Relaxed structures: P63mc MoN(11-20) on P-6m2 ZrTe(10-11)

2 cells of MoN(11-20) on 6 of ZrTe(10-11), with [1-100] along [10-1-2]; the film is strained by +2.2% and +0.7% in the plane and −1.4% along its normal. The learned potential PET-MAD placed the film on the substrate, for up to three pairs of terminations. DFT then relaxed up to 6 Å on each side of the interface, with the rest of the substrate held and the rest of the film rigid, and the same atoms of each slab alone.

The interface (80 Mo, 80 N, 30 Te and 30 Zr atoms), relaxed in r2SCAN+rVV10:
220
Lattice="0 10.149 0 -11.3561 0 0 0 0 38.4" pbc="T T F"
Te -9.466 3.917 6.596
Te -5.681 3.917 6.596
Te -1.895 3.917 6.596
Te -7.573 8.992 6.596
Te -3.788 8.992 6.596
Te -0.003 8.992 6.596
Zr -7.571 1.85 7.347
Zr -3.785 1.85 7.347
Zr 0 1.85 7.347
Zr -9.464 6.924 7.347
Zr -5.678 6.924 7.347
Zr -1.893 6.924 7.347
Te -9.463 0.879 9.27
Te -5.677 0.879 9.27
Te -1.892 0.879 9.27
Te -7.57 5.954 9.27
Te -3.785 5.954 9.27
Te 0.001 5.954 9.27
Zr -9.463 3.757 9.582
Zr -5.677 3.757 9.582
Zr -1.892 3.757 9.582
Zr -7.57 8.832 9.582
Zr -3.784 8.832 9.582
Zr 0.001 8.832 9.582
Te -7.571 3.023 11.745
Te -3.785 3.023 11.745
Te 0 3.023 11.745
Te -9.463 8.098 11.745
Te -5.678 8.098 11.745
Te -1.893 8.098 11.745
Zr -9.463 0.839 12.162
Zr -5.678 0.839 12.162
Zr -1.893 0.839 12.162
Zr -7.571 5.913 12.162
Zr -3.785 5.913 12.162
Zr 0 5.913 12.162
Te -7.569 0.093 14.269
Te -3.783 0.121 14.309
Te -0.012 0.124 14.308
Te -9.467 5.202 14.305
Te -5.691 5.191 14.308
Te -1.895 5.172 14.259
Zr -7.584 2.981 14.55
Zr -1.894 8.055 14.555
Zr -3.765 3.013 14.658
Zr -0.029 3.018 14.661
Zr -9.443 8.095 14.658
Zr -5.692 8.081 14.666
Te -9.414 2.239 16.587
Te -5.749 2.236 16.583
Te -3.711 7.283 16.594
Te -0.056 7.338 16.592
Te -1.912 2.163 16.84
Te -7.574 7.236 16.834
Zr -7.588 0.131 17.382
Zr -1.815 5.172 17.351
Zr -5.792 5.03 17.628
Zr -9.441 5.07 17.584
Zr -3.762 10.091 17.615
Zr -0.116 10.132 17.61
N -7.617 4.343 18.886
N -1.931 9.407 18.884
N -4.757 1.043 19.14
N -10.458 6.092 19.14
N -10.542 1.065 19.153
Mo -6.174 2.723 19.236
N -2.014 4.397 19.24
N -4.849 6.123 19.159
Mo -9.013 2.618 19.257
Mo -3.346 2.672 19.318
Mo -0.483 2.942 19.255
Mo -9.016 7.691 19.265
Mo -3.365 7.705 19.257
Mo -0.506 7.786 19.282
Mo -6.154 7.984 19.284
N -7.681 9.44 19.255
Mo -0.527 0.032 20.533
Mo -3.323 0.234 20.495
N -1.804 1.829 20.514
Mo -6.208 5.109 20.543
Mo -9.002 5.325 20.494
N -7.517 6.909 20.524
Mo -6.187 0.119 20.563
Mo -9.053 0.311 20.563
N -7.537 1.874 20.613
N -10.371 3.565 20.589
N -4.706 3.571 20.581
Mo -0.507 5.192 20.563
Mo -3.373 5.358 20.599
N -1.87 6.932 20.616
N -10.342 8.647 20.556
N -4.68 8.653 20.603
N -4.808 1.046 21.942
Mo -3.346 2.607 21.942
N -2.005 4.361 21.949
N -10.487 6.129 21.942
Mo -6.201 7.904 21.939
N -7.691 9.467 21.94
N -10.55 1.025 21.958
Mo -9.039 2.574 21.982
Mo -6.192 2.812 22.037
Mo -0.515 2.807 22.006
N -7.69 4.347 21.957
N -4.892 6.132 21.961
Mo -9.025 7.692 22.005
Mo -3.359 7.684 22.039
Mo -0.512 7.889 21.974
N -1.995 9.43 21.954
Mo -0.51 5.111 23.349
Mo -3.354 5.356 23.322
Mo -6.179 0.04 23.354
Mo -0.503 0.035 23.368
Mo -9.026 0.291 23.364
Mo -3.339 0.299 23.363
N -7.537 1.831 23.403
N -1.847 1.841 23.384
N -10.319 3.585 23.388
N -4.628 3.573 23.378
Mo -6.19 5.113 23.361
Mo -9.029 5.385 23.359
N -7.476 6.916 23.374
N -1.805 6.899 23.389
N -10.356 8.644 23.392
N -4.699 8.653 23.399
Mo -6.15 2.851 24.731
Mo -0.472 2.851 24.731
Mo -8.988 7.63 24.73
Mo -3.31 7.63 24.73
N -10.559 1.044 24.781
N -4.881 1.044 24.781
Mo -8.987 2.556 24.837
Mo -3.309 2.556 24.837
N -7.718 4.365 24.79
N -2.04 4.365 24.79
N -10.559 6.119 24.792
N -4.881 6.119 24.792
Mo -6.15 7.927 24.842
Mo -0.472 7.927 24.842
N -7.718 9.439 24.781
N -2.04 9.439 24.781
Mo -6.195 0.025 26.201
Mo -0.517 0.025 26.201
Mo -9.033 0.31 26.198
Mo -3.355 0.31 26.198
N -7.455 1.826 26.199
N -1.777 1.826 26.199
N -10.375 3.586 26.199
N -4.697 3.586 26.199
Mo -6.25 5.085 26.201
Mo -0.572 5.085 26.201
Mo -9.087 5.398 26.198
Mo -3.409 5.398 26.198
N -7.539 6.895 26.199
N -1.861 6.895 26.199
N -10.293 8.657 26.198
N -4.615 8.657 26.198
N -10.541 1.034 27.618
N -4.863 1.034 27.618
Mo -8.999 2.56 27.581
Mo -3.321 2.56 27.581
N -7.713 4.371 27.628
N -2.035 4.371 27.628
N -10.555 6.111 27.628
N -4.877 6.111 27.628
Mo -6.162 7.921 27.582
Mo -0.484 7.921 27.582
N -7.701 9.448 27.617
N -2.022 9.448 27.617
Mo -6.164 2.837 27.697
Mo -0.486 2.837 27.697
Mo -9.003 7.645 27.694
Mo -3.325 7.645 27.694
Mo -6.208 0.034 28.997
Mo -0.53 0.034 28.997
Mo -9.048 0.298 28.995
Mo -3.37 0.298 28.995
N -7.54 1.835 29.035
N -1.862 1.835 29.035
Mo -6.199 5.112 29.02
Mo -0.521 5.112 29.02
Mo -9.04 5.37 29.017
Mo -3.362 5.37 29.017
N -10.38 8.641 29.036
N -4.702 8.641 29.036
N -10.316 3.563 29.053
N -4.638 3.563 29.053
N -7.478 6.914 29.052
N -1.8 6.914 29.052
N -10.521 1.068 30.432
N -4.843 1.068 30.432
Mo -6.173 2.776 30.427
Mo -0.495 2.776 30.427
Mo -9.012 7.705 30.429
Mo -3.334 7.705 30.429
N -7.679 9.41 30.429
N -2.001 9.41 30.429
N -7.684 4.342 30.461
N -2.006 4.342 30.461
N -10.524 6.136 30.461
N -4.846 6.136 30.461
Mo -9.04 2.65 30.699
Mo -3.362 2.65 30.699
Mo -6.201 7.828 30.694
Mo -0.523 7.828 30.694
Mo -6.19 0.104 31.611
Mo -0.511 0.104 31.611
Mo -9.026 0.222 31.609
Mo -3.348 0.222 31.609
Mo -6.138 5.123 31.638
Mo -0.46 5.123 31.638
Mo -8.975 5.356 31.637
Mo -3.297 5.356 31.637
N -7.568 1.684 31.823
N -1.89 1.684 31.823
N -10.391 3.7 31.82
N -4.713 3.7 31.82
N -7.555 6.781 31.818
N -1.877 6.781 31.818
N -10.405 8.797 31.825
N -4.727 8.797 31.825

The strained slab of P63mc MoN(11-20) alone (80 Mo and 80 N atoms), relaxed in r2SCAN+rVV10:
160
Lattice="0 10.149 0 -11.3561 0 0 0 0 25.92" pbc="T T F"
N -10.553 1.161 6.691
N -4.875 1.161 6.691
N -7.72 4.25 6.68
N -2.042 4.25 6.68
N -10.559 6.239 6.68
N -4.88 6.239 6.68
N -7.716 9.329 6.69
N -2.038 9.329 6.691
Mo -9.121 2.528 6.817
Mo -3.443 2.528 6.817
Mo -6.283 2.911 6.806
Mo -0.605 2.911 6.806
Mo -9.123 7.579 6.804
Mo -3.445 7.579 6.805
Mo -6.283 7.963 6.818
Mo -0.605 7.963 6.818
Mo -6.212 0.105 7.896
Mo -0.534 0.104 7.897
Mo -9.052 0.237 7.895
Mo -3.373 0.237 7.895
Mo -6.227 5.175 7.91
Mo -0.549 5.175 7.91
Mo -9.067 5.316 7.913
Mo -3.389 5.316 7.913
N -7.499 1.805 7.972
N -1.821 1.805 7.972
N -10.362 3.608 7.99
N -4.684 3.608 7.99
N -7.525 6.881 7.989
N -1.847 6.881 7.989
N -10.337 8.685 7.971
N -4.659 8.685 7.971
N -10.54 1.015 9.406
N -4.862 1.015 9.406
Mo -9.033 2.562 9.379
Mo -3.354 2.562 9.379
Mo -6.187 2.85 9.412
Mo -0.509 2.85 9.412
N -7.712 4.386 9.409
N -2.034 4.386 9.409
N -10.551 6.104 9.408
N -4.873 6.104 9.409
Mo -9.025 7.641 9.412
Mo -3.347 7.641 9.412
Mo -6.193 7.929 9.378
Mo -0.515 7.929 9.378
N -7.702 9.475 9.406
N -2.024 9.475 9.406
Mo -6.202 0.021 10.83
Mo -0.524 0.021 10.83
Mo -9.041 0.32 10.832
Mo -3.363 0.32 10.832
N -7.532 1.855 10.828
N -1.854 1.855 10.828
N -10.33 3.555 10.813
N -4.652 3.555 10.813
Mo -6.207 5.097 10.822
Mo -0.529 5.097 10.822
Mo -9.046 5.393 10.822
Mo -3.368 5.393 10.822
N -7.49 6.936 10.814
N -1.812 6.936 10.814
N -10.372 8.635 10.829
N -4.694 8.635 10.829
N -10.569 1.049 12.234
N -4.891 1.049 12.234
Mo -6.16 2.856 12.185
Mo -0.482 2.856 12.185
N -7.728 4.369 12.243
N -2.05 4.369 12.243
N -10.57 6.123 12.246
N -4.891 6.123 12.246
Mo -8.998 7.635 12.184
Mo -3.32 7.635 12.184
N -7.728 9.443 12.235
N -2.05 9.443 12.235
Mo -8.998 2.56 12.29
Mo -3.319 2.56 12.29
Mo -6.16 7.931 12.296
Mo -0.482 7.931 12.296
Mo -6.205 0.03 13.655
Mo -0.527 0.03 13.655
Mo -9.044 0.315 13.652
Mo -3.365 0.315 13.652
N -7.466 1.831 13.652
N -1.788 1.831 13.652
N -10.385 3.59 13.652
N -4.707 3.59 13.652
Mo -6.26 5.09 13.655
Mo -0.582 5.09 13.655
Mo -9.098 5.403 13.651
Mo -3.42 5.403 13.651
N -7.549 6.899 13.653
N -1.871 6.899 13.653
N -10.303 8.662 13.651
N -4.625 8.662 13.651
Mo -9.01 2.565 15.035
Mo -3.332 2.565 15.035
Mo -6.172 7.926 15.036
Mo -0.494 7.926 15.036
N -10.552 1.038 15.071
N -4.873 1.038 15.071
N -7.723 4.375 15.082
N -2.045 4.375 15.082
N -10.565 6.115 15.082
N -4.887 6.115 15.082
Mo -9.013 7.649 15.147
Mo -3.335 7.649 15.147
N -7.711 9.453 15.07
N -2.033 9.453 15.07
Mo -6.174 2.842 15.151
Mo -0.496 2.842 15.151
Mo -9.059 0.302 16.448
Mo -3.381 0.302 16.448
Mo -6.218 0.039 16.451
Mo -0.54 0.039 16.451
N -7.55 1.84 16.488
N -1.872 1.84 16.488
N -10.326 3.568 16.507
N -4.648 3.568 16.507
Mo -6.209 5.117 16.473
Mo -0.531 5.117 16.473
Mo -9.05 5.374 16.47
Mo -3.372 5.374 16.47
N -7.488 6.918 16.505
N -1.81 6.918 16.505
N -10.39 8.646 16.489
N -4.712 8.646 16.489
N -10.531 1.073 17.886
N -4.853 1.073 17.886
Mo -6.183 2.78 17.88
Mo -0.505 2.78 17.88
N -7.694 4.346 17.914
N -2.016 4.346 17.914
N -10.534 6.14 17.914
N -4.856 6.14 17.914
Mo -9.022 7.709 17.882
Mo -3.344 7.709 17.882
N -7.689 9.414 17.882
N -2.011 9.414 17.882
Mo -6.211 7.833 18.148
Mo -0.533 7.833 18.148
Mo -9.051 2.655 18.152
Mo -3.373 2.655 18.152
Mo -6.2 0.108 19.065
Mo -0.522 0.108 19.065
Mo -9.037 0.227 19.062
Mo -3.358 0.227 19.062
Mo -6.149 5.127 19.091
Mo -0.471 5.127 19.091
Mo -8.986 5.361 19.091
Mo -3.308 5.361 19.091
N -7.578 1.689 19.276
N -1.9 1.689 19.276
N -10.401 3.705 19.274
N -4.723 3.705 19.274
N -7.566 6.785 19.271
N -1.887 6.785 19.271
N -10.416 8.802 19.279
N -4.737 8.802 19.279

The interface (80 Mo, 80 N, 30 Te and 30 Zr atoms), relaxed in r2SCAN+rVV10:
220
Lattice="0 10.149 0 -11.3561 0 0 0 0 38.4" pbc="T T F"
Te -9.466 3.917 6.61
Te -5.681 3.917 6.61
Te -1.895 3.917 6.61
Te -7.573 8.992 6.61
Te -3.788 8.992 6.61
Te -0.003 8.992 6.61
Zr -7.571 1.85 7.36
Zr -3.785 1.85 7.36
Zr 0 1.85 7.36
Zr -9.464 6.924 7.36
Zr -5.678 6.924 7.36
Zr -1.893 6.924 7.36
Te -9.463 0.879 9.284
Te -5.677 0.879 9.284
Te -1.892 0.879 9.284
Te -7.57 5.954 9.284
Te -3.785 5.954 9.284
Te 0.001 5.954 9.284
Zr -9.463 3.757 9.596
Zr -5.677 3.757 9.596
Zr -1.892 3.757 9.596
Zr -7.57 8.832 9.596
Zr -3.784 8.832 9.596
Zr 0.001 8.832 9.596
Te -7.571 3.023 11.758
Te -3.785 3.023 11.758
Te 0 3.023 11.758
Te -9.463 8.098 11.758
Te -5.678 8.098 11.758
Te -1.893 8.098 11.758
Zr -9.463 0.839 12.175
Zr -5.678 0.839 12.175
Zr -1.893 0.839 12.175
Zr -7.571 5.913 12.175
Zr -3.785 5.913 12.175
Zr 0 5.913 12.175
Te -11.346 0.086 14.267
Te -7.56 0.116 14.324
Te -3.794 0.116 14.325
Te -9.465 5.188 14.326
Te -5.682 5.168 14.279
Te -1.879 5.187 14.327
Zr -11.347 2.966 14.564
Zr -5.68 8.053 14.568
Zr -7.554 3.001 14.688
Zr -3.814 3.014 14.66
Zr -9.472 8.075 14.68
Zr -1.861 8.088 14.659
Te -9.546 2.196 16.617
Te -1.854 2.223 16.575
Te -7.486 7.314 16.623
Te -3.816 7.326 16.581
Te -0.014 7.235 16.85
Te -5.658 2.183 16.861
Zr -0.124 0.064 17.37
Zr -5.578 5.208 17.379
Zr -9.516 5.042 17.62
Zr -1.85 5.015 17.62
Zr -7.455 10.134 17.63
Zr -3.773 10.119 17.567
N -0.016 4.329 18.877
N -5.604 9.415 18.945
N -8.463 1.054 19.167
N -2.967 1.119 19.166
Mo -1.434 2.637 19.237
N -8.46 6.078 19.158
N -2.633 6.18 19.182
Mo -9.937 2.671 19.257
Mo -4.252 2.838 19.306
N -5.774 4.388 19.259
Mo -4.25 7.606 19.271
Mo -9.93 7.696 19.326
Mo -7.084 7.839 19.288
Mo -1.443 8.045 19.275
N -11.174 9.456 19.256
Mo -7.156 2.88 19.352
Mo -1.428 0.165 20.391
Mo -9.992 5.293 20.401
Mo -4.252 5.324 20.431
Mo -7.08 0.053 20.48
N -5.75 1.826 20.504
Mo -4.263 0.282 20.628
N -0.048 1.921 20.634
N -8.62 3.568 20.639
N -2.876 3.574 20.609
Mo -1.397 5.108 20.626
N -5.723 6.922 20.631
N -0.068 6.907 20.564
N -8.583 8.648 20.587
N -2.889 8.685 20.596
Mo -9.911 0.296 20.664
Mo -7.124 5.207 20.672
N -2.784 6.105 21.946
N -11.352 9.49 21.942
N -8.377 1.048 21.993
N -2.728 1.042 21.967
Mo -9.938 2.573 22.042
Mo -4.265 2.591 21.973
Mo -7.097 2.83 21.982
Mo -1.419 2.848 22.045
N -11.242 4.372 21.992
N -5.55 4.393 21.967
N -8.521 6.149 21.975
Mo -9.934 7.728 21.999
Mo -4.23 7.741 22.028
Mo -7.085 7.876 22.033
Mo -1.399 7.861 21.997
N -5.635 9.443 21.965
Mo -9.936 0.282 23.325
Mo -4.255 0.282 23.312
Mo -7.093 5.131 23.325
Mo -1.416 5.143 23.327
Mo -7.095 0.036 23.436
N -5.774 1.847 23.389
N -0.102 1.823 23.427
N -8.611 3.594 23.415
N -2.964 3.594 23.413
Mo -4.247 5.4 23.444
N -5.761 6.923 23.422
N -0.083 6.944 23.404
N -8.61 8.648 23.412
N -2.907 8.642 23.415
Mo -1.416 0.031 23.459
Mo -9.929 5.409 23.451
N -8.441 1.058 24.812
N -2.763 1.058 24.812
Mo -9.994 2.558 24.814
Mo -4.316 2.558 24.814
Mo -7.153 2.871 24.811
Mo -1.475 2.871 24.811
N -11.283 4.368 24.813
N -5.605 4.368 24.813
N -8.359 6.13 24.811
N -2.68 6.13 24.811
Mo -9.939 7.647 24.815
Mo -4.261 7.647 24.815
Mo -7.099 7.932 24.812
Mo -1.421 7.932 24.812
N -11.199 9.448 24.812
N -5.521 9.448 24.812
Mo -7.053 0.029 26.171
Mo -1.375 0.029 26.171
N -5.784 1.837 26.222
N -0.106 1.837 26.222
N -8.624 3.591 26.222
N -2.946 3.591 26.222
Mo -9.894 5.399 26.172
Mo -4.216 5.399 26.172
N -5.784 6.912 26.231
N -0.106 6.912 26.231
N -8.625 8.666 26.233
N -2.947 8.666 26.233
Mo -9.894 0.325 26.283
Mo -4.216 0.325 26.283
Mo -7.053 5.103 26.278
Mo -1.375 5.103 26.278
N -8.387 1.048 27.647
N -2.709 1.048 27.647
N -11.225 4.378 27.647
N -5.547 4.378 27.647
N -8.432 6.12 27.646
N -2.754 6.12 27.646
N -11.271 9.454 27.647
N -5.593 9.454 27.647
Mo -9.953 2.573 27.667
Mo -4.275 2.573 27.667
Mo -7.113 2.855 27.667
Mo -1.435 2.855 27.667
Mo -9.958 7.648 27.673
Mo -4.28 7.648 27.673
Mo -7.118 7.928 27.671
Mo -1.44 7.928 27.671
Mo -7.077 0.037 29.046
Mo -1.399 0.037 29.046
Mo -9.914 0.312 29.018
Mo -4.236 0.312 29.018
Mo -7.076 5.113 29.018
Mo -1.397 5.113 29.018
Mo -9.917 5.389 29.049
Mo -4.239 5.389 29.049
N -5.774 1.844 29.064
N -0.096 1.844 29.064
N -8.615 3.579 29.067
N -2.937 3.579 29.067
N -5.772 6.919 29.064
N -0.094 6.919 29.064
N -8.612 8.652 29.066
N -2.934 8.652 29.066
N -8.434 1.069 30.465
N -2.756 1.069 30.465
N -11.275 4.355 30.466
N -5.597 4.355 30.466
N -8.422 6.142 30.468
N -2.744 6.142 30.468
Mo -7.108 7.862 30.547
Mo -1.43 7.862 30.547
N -11.263 9.43 30.468
N -5.585 9.43 30.468
Mo -9.941 2.64 30.568
Mo -4.263 2.64 30.568
Mo -7.105 2.788 30.554
Mo -1.427 2.788 30.554
Mo -9.945 7.714 30.557
Mo -4.267 7.714 30.557
Mo -7.147 0.05 31.644
Mo -1.469 0.05 31.644
Mo -9.988 5.374 31.644
Mo -4.31 5.374 31.644
Mo -9.987 0.304 31.657
Mo -4.309 0.304 31.657
Mo -7.145 5.121 31.658
Mo -1.467 5.121 31.658
N -5.748 1.711 31.825
N -0.07 1.711 31.825
N -8.585 3.709 31.828
N -2.907 3.709 31.828
N -5.753 6.781 31.821
N -0.074 6.781 31.821
N -8.589 8.789 31.823
N -2.911 8.789 31.823

The strained slab of P63mc MoN(11-20) alone (80 Mo and 80 N atoms), relaxed in r2SCAN+rVV10:
160
Lattice="0 10.149 0 -11.3561 0 0 0 0 25.92" pbc="T T F"
N -8.374 1.162 6.692
N -2.696 1.162 6.692
N -11.213 4.255 6.691
N -5.535 4.255 6.691
N -8.398 6.24 6.709
N -2.719 6.24 6.709
N -11.237 9.326 6.709
N -5.559 9.326 6.709
Mo -9.793 2.51 6.835
Mo -4.114 2.51 6.835
Mo -6.953 2.906 6.835
Mo -1.275 2.906 6.835
Mo -9.828 7.597 6.828
Mo -4.15 7.597 6.828
Mo -6.989 7.969 6.828
Mo -1.311 7.969 6.828
Mo -7.055 0.104 7.856
Mo -1.377 0.104 7.856
Mo -9.894 5.313 7.856
Mo -4.216 5.313 7.856
Mo -9.884 0.232 8.001
Mo -4.206 0.232 8.001
N -5.749 1.805 7.993
N -0.071 1.805 7.993
N -8.588 3.612 7.992
N -2.91 3.612 7.992
Mo -7.045 5.184 7.999
Mo -1.367 5.184 7.999
N -5.75 6.875 8.008
N -0.072 6.875 8.008
N -8.589 8.691 8.008
N -2.911 8.691 8.008
N -8.36 1.027 9.416
N -2.682 1.027 9.416
Mo -9.907 2.576 9.408
Mo -4.229 2.576 9.408
Mo -7.068 2.841 9.409
Mo -1.39 2.841 9.409
N -11.199 4.391 9.416
N -5.521 4.391 9.415
N -8.426 6.103 9.431
N -2.748 6.103 9.431
Mo -9.914 7.639 9.409
Mo -4.236 7.639 9.409
Mo -7.075 7.926 9.41
Mo -1.397 7.926 9.41
N -11.265 9.462 9.431
N -5.587 9.462 9.431
Mo -9.901 0.319 10.778
Mo -4.223 0.319 10.778
N -5.75 1.862 10.834
N -0.072 1.862 10.834
N -8.589 3.554 10.834
N -2.911 3.554 10.834
Mo -7.063 5.097 10.778
Mo -1.385 5.097 10.778
N -5.742 6.938 10.843
N -0.064 6.938 10.843
N -8.582 8.628 10.843
N -2.904 8.628 10.843
Mo -7.059 0.023 10.89
Mo -1.381 0.023 10.89
Mo -9.898 5.393 10.89
Mo -4.22 5.393 10.89
N -8.415 1.052 12.264
N -2.737 1.052 12.264
Mo -9.968 2.552 12.265
Mo -4.29 2.552 12.265
Mo -7.128 2.865 12.262
Mo -1.45 2.865 12.262
N -11.258 4.362 12.264
N -5.58 4.362 12.264
N -8.333 6.124 12.262
N -2.655 6.124 12.262
Mo -9.914 7.641 12.266
Mo -4.236 7.641 12.266
Mo -7.074 7.926 12.263
Mo -1.396 7.926 12.263
N -11.174 9.442 12.264
N -5.496 9.442 12.264
Mo -7.028 0.022 13.622
Mo -1.35 0.022 13.622
Mo -9.868 5.392 13.623
Mo -4.19 5.392 13.623
Mo -9.869 0.319 13.734
Mo -4.191 0.319 13.734
N -5.758 1.831 13.673
N -0.08 1.831 13.673
N -8.599 3.585 13.673
N -2.921 3.585 13.673
Mo -7.028 5.097 13.729
Mo -1.35 5.097 13.729
N -5.758 6.906 13.682
N -0.08 6.906 13.682
N -8.6 8.66 13.684
N -2.922 8.66 13.684
N -8.362 1.042 15.098
N -2.683 1.042 15.098
Mo -9.927 2.567 15.118
Mo -4.249 2.567 15.118
Mo -7.088 2.849 15.118
Mo -1.41 2.849 15.118
N -11.2 4.372 15.098
N -5.522 4.372 15.098
N -8.407 6.114 15.097
N -2.729 6.114 15.097
Mo -9.933 7.642 15.124
Mo -4.255 7.642 15.124
Mo -7.093 7.922 15.122
Mo -1.414 7.922 15.122
N -11.246 9.448 15.098
N -5.568 9.448 15.098
Mo -7.052 0.031 16.497
Mo -1.374 0.031 16.497
Mo -9.889 0.306 16.469
Mo -4.211 0.306 16.469
N -5.749 1.838 16.515
N -0.071 1.838 16.515
N -8.59 3.573 16.518
N -2.912 3.573 16.518
Mo -7.05 5.107 16.469
Mo -1.372 5.107 16.469
Mo -9.892 5.383 16.5
Mo -4.214 5.383 16.5
N -5.747 6.913 16.515
N -0.068 6.913 16.515
N -8.586 8.646 16.517
N -2.908 8.646 16.517
N -8.408 1.063 17.916
N -2.73 1.063 17.916
N -11.249 4.348 17.917
N -5.571 4.348 17.917
N -8.396 6.136 17.919
N -2.718 6.136 17.919
N -11.238 9.424 17.919
N -5.56 9.424 17.919
Mo -9.916 2.634 18.019
Mo -4.238 2.634 18.019
Mo -7.08 2.782 18.005
Mo -1.402 2.782 18.005
Mo -9.919 7.708 18.008
Mo -4.241 7.708 18.008
Mo -7.083 7.856 17.998
Mo -1.405 7.856 17.998
Mo -7.122 0.043 19.095
Mo -1.444 0.043 19.095
Mo -9.961 0.298 19.108
Mo -4.283 0.298 19.108
Mo -7.12 5.115 19.109
Mo -1.442 5.115 19.109
Mo -9.963 5.368 19.095
Mo -4.285 5.368 19.095
N -5.723 1.705 19.276
N -0.045 1.705 19.276
N -8.559 3.703 19.279
N -2.881 3.703 19.279
N -5.727 6.775 19.272
N -0.049 6.775 19.272
N -8.564 8.783 19.274
N -2.886 8.783 19.274
